Relaxed structures: Pnma GeSe(001) on Fd-3m MgSc2S4(110)

2 cells of GeSe(001) on 1 of MgSc2S4(110), with [010] along [1-10]; the film is strained by −0.7% and −2.5% in the plane and +2.0% along its normal. The learned potential PET-MAD placed the film on the substrate, for up to three pairs of terminations. DFT then relaxed up to 6 Å on each side of the interface, with the rest of the substrate held and the rest of the film rigid, and the same atoms of each slab alone.

The interface (40 Ge, 10 Mg, 40 S, 20 Sc and 40 Se atoms), relaxed in r2SCAN+rVV10:
150
Lattice="7.5195 0 0 0 10.6342 0 0 0 57.6" pbc="T T F"
S 3.776 6.367 6.999
S 3.757 1.553 7.335
Sc 3.76 4.106 7.519
Mg 3.76 7.926 8.829
S 1.918 3.827 9.131
S 5.599 3.829 9.136
S 1.801 9.395 9.075
S 5.714 9.401 9.08
Sc 2.06 1.17 9.177
Sc 5.458 1.175 9.177
Mg -0.001 5.178 9.403
S 0.001 1.29 10.729
Sc 0 9.346 10.842
S 3.757 1.477 10.949
Sc 3.76 4.069 11.028
S 3.759 6.582 11.051
S 7.518 6.778 11.089
Mg 3.76 0 12.839
Mg 0 2.659 12.839
S 1.991 4.066 12.839
S 5.529 4.066 12.839
Sc 1.88 6.646 12.839
Sc 5.64 6.646 12.839
S 1.769 9.226 12.839
S 5.751 9.226 12.839
S 3.76 6.568 14.608
S 0 6.725 14.608
Sc 3.76 3.988 14.719
Sc 0 9.305 14.719
S 0 1.251 14.83
S 3.76 1.408 14.83
Sc 1.88 1.329 16.599
Sc 5.64 1.329 16.599
S 1.991 3.909 16.599
S 5.529 3.909 16.599
Mg 0 5.317 16.599
Mg 3.76 7.976 16.599
S 1.769 9.383 16.599
S 5.751 9.383 16.599
S 0 1.251 18.368
S 3.76 1.408 18.368
Sc 3.76 3.988 18.479
Sc 0 9.305 18.479
S 3.76 6.568 18.59
S 0 6.725 18.59
Sc 1.864 6.66 20.343
Sc 5.657 6.662 20.345
Mg 3.765 10.529 20.254
Mg 0.003 2.627 20.402
S 1.991 4.063 20.362
S 5.533 4.064 20.359
S 1.742 9.216 20.384
S 5.791 9.219 20.397
S 3.759 6.557 22.036
S 3.764 1.432 22.186
Sc 3.764 4.046 22.192
S 0.003 6.717 22.165
S 0.021 1.262 22.44
Sc 0.021 9.302 22.405
Mg 3.796 8.215 23.803
Sc 2.071 1.236 23.986
Sc 5.477 1.234 23.967
S 5.631 3.831 24.093
S 1.921 3.856 24.126
Mg 7.517 5.425 24.225
S 1.763 9.44 24.218
S 5.819 9.452 24.225
S 3.931 6.473 25.498
S 3.783 1.437 25.784
Sc 3.791 3.962 25.785
Ge 3.864 8.272 26.876
Ge 0.077 6.557 26.958
Se 0.087 4.295 28.141
Se 3.846 4.054 28.403
Se 1.927 7.479 28.353
Se 5.778 7.495 28.377
Ge 1.855 10.048 28.851
Ge 5.85 10.066 28.866
Ge 1.95 4.708 29.903
Ge 5.746 4.708 29.9
Se 3.848 9.727 30.429
Se 1.91 2.244 30.634
Se 5.788 2.245 30.635
Se 0.097 9.768 30.666
Ge 3.85 7.201 31.163
Ge 0.093 7.263 31.16
Ge 3.849 1.968 32.284
Ge 0.091 1.952 32.384
Se 1.983 7.543 32.859
Se 5.72 7.542 32.856
Se 0.093 4.435 32.984
Se 3.853 4.435 32.984
Ge 1.971 10.027 33.472
Ge 5.731 10.027 33.472
Ge 1.972 4.713 34.691
Ge 5.732 4.713 34.691
Se 0.09 9.749 35.178
Se 3.849 9.749 35.178
Se 1.968 2.243 35.324
Se 5.728 2.243 35.324
Ge 0.083 7.283 35.797
Ge 3.843 7.283 35.797
Ge 0.088 1.965 37.027
Ge 3.847 1.965 37.027
Se 1.965 7.561 37.502
Se 5.725 7.561 37.502
Se 0.093 4.435 37.647
Se 3.853 4.435 37.647
Ge 1.971 10.027 38.135
Ge 5.731 10.027 38.135
Ge 1.972 4.713 39.354
Ge 5.732 4.713 39.354
Se 0.09 9.749 39.841
Se 3.849 9.749 39.841
Se 1.968 2.243 39.988
Se 5.728 2.243 39.988
Ge 0.083 7.283 40.46
Ge 3.843 7.283 40.46
Ge 0.088 1.965 41.691
Ge 3.847 1.965 41.691
Se 1.965 7.561 42.166
Se 5.725 7.561 42.166
Se 0.093 4.435 42.31
Se 3.853 4.435 42.31
Ge 1.971 10.027 42.799
Ge 5.731 10.027 42.799
Ge 1.972 4.713 44.018
Ge 5.732 4.713 44.018
Se 0.09 9.749 44.505
Se 3.849 9.749 44.505
Se 1.968 2.243 44.651
Se 5.728 2.243 44.651
Ge 0.086 7.287 45.193
Ge 3.846 7.287 45.193
Ge 0.087 1.905 46.34
Ge 3.847 1.905 46.34
Se 1.967 7.582 46.884
Se 5.727 7.582 46.884
Se 0.092 4.406 47.003
Se 3.852 4.406 47.003
Ge 1.967 10.052 47.588
Ge 5.726 10.052 47.588
Ge 1.971 4.753 48.666
Ge 5.731 4.753 48.666
Se 1.972 2.203 49.22
Se 5.732 2.203 49.22
Se 0.086 9.61 49.255
Se 3.846 9.61 49.255
Ge 0.091 1.183 50.574
Ge 3.851 1.183 50.574

The strained slab of Pnma GeSe(001) alone (40 Ge and 40 Se atoms), relaxed in r2SCAN+rVV10:
80
Lattice="7.5195 0 0 0 10.6342 0 0 0 38.4" pbc="T T F"
Ge 0.092 6.53 7.416
Ge 3.852 6.53 7.418
Se 0.092 4.311 8.707
Se 3.852 4.31 8.707
Se 1.972 7.516 8.81
Se 5.733 7.516 8.81
Ge 1.971 10.096 9.298
Ge 5.73 10.096 9.299
Ge 1.972 4.756 10.399
Ge 5.732 4.756 10.4
Se 1.972 2.278 11.041
Se 5.732 2.278 11.042
Se 0.091 9.766 10.979
Se 3.85 9.766 10.979
Ge 0.092 7.227 11.604
Ge 3.852 7.227 11.604
Ge 0.092 1.981 12.755
Ge 3.852 1.981 12.755
Se 1.972 7.567 13.298
Se 5.731 7.567 13.298
Se 0.093 4.45 13.44
Se 3.853 4.45 13.44
Ge 1.972 10.043 13.928
Ge 5.731 10.043 13.928
Ge 1.973 4.728 15.147
Ge 5.732 4.728 15.147
Se 0.09 9.765 15.634
Se 3.849 9.765 15.634
Se 1.968 2.258 15.78
Se 5.728 2.258 15.78
Ge 0.083 7.298 16.253
Ge 3.843 7.298 16.253
Ge 0.088 1.981 17.483
Ge 3.847 1.981 17.483
Se 1.965 7.576 17.958
Se 5.725 7.576 17.958
Se 0.093 4.45 18.103
Se 3.853 4.45 18.103
Ge 1.972 10.043 18.591
Ge 5.731 10.043 18.591
Ge 1.973 4.728 19.811
Ge 5.732 4.728 19.811
Se 0.09 9.765 20.297
Se 3.849 9.765 20.297
Se 1.968 2.258 20.444
Se 5.728 2.258 20.444
Ge 0.083 7.298 20.916
Ge 3.843 7.298 20.916
Ge 0.088 1.981 22.146
Ge 3.847 1.981 22.146
Se 1.965 7.576 22.622
Se 5.725 7.576 22.622
Se 0.093 4.45 22.767
Se 3.853 4.45 22.767
Ge 1.972 10.043 23.255
Ge 5.731 10.043 23.255
Ge 1.973 4.728 24.474
Ge 5.732 4.728 24.474
Se 0.09 9.765 24.961
Se 3.849 9.765 24.961
Se 1.968 2.258 25.107
Se 5.728 2.258 25.107
Ge 0.086 7.303 25.649
Ge 3.846 7.303 25.649
Ge 0.087 1.92 26.796
Ge 3.847 1.92 26.796
Se 1.968 7.598 27.34
Se 5.727 7.598 27.34
Se 0.092 4.422 27.459
Se 3.852 4.422 27.459
Ge 1.967 10.067 28.044
Ge 5.726 10.067 28.044
Ge 1.971 4.769 29.122
Ge 5.731 4.769 29.122
Se 1.972 2.218 29.676
Se 5.732 2.218 29.676
Se 0.087 9.626 29.711
Se 3.846 9.626 29.711
Ge 0.092 1.198 31.03
Ge 3.851 1.198 31.03
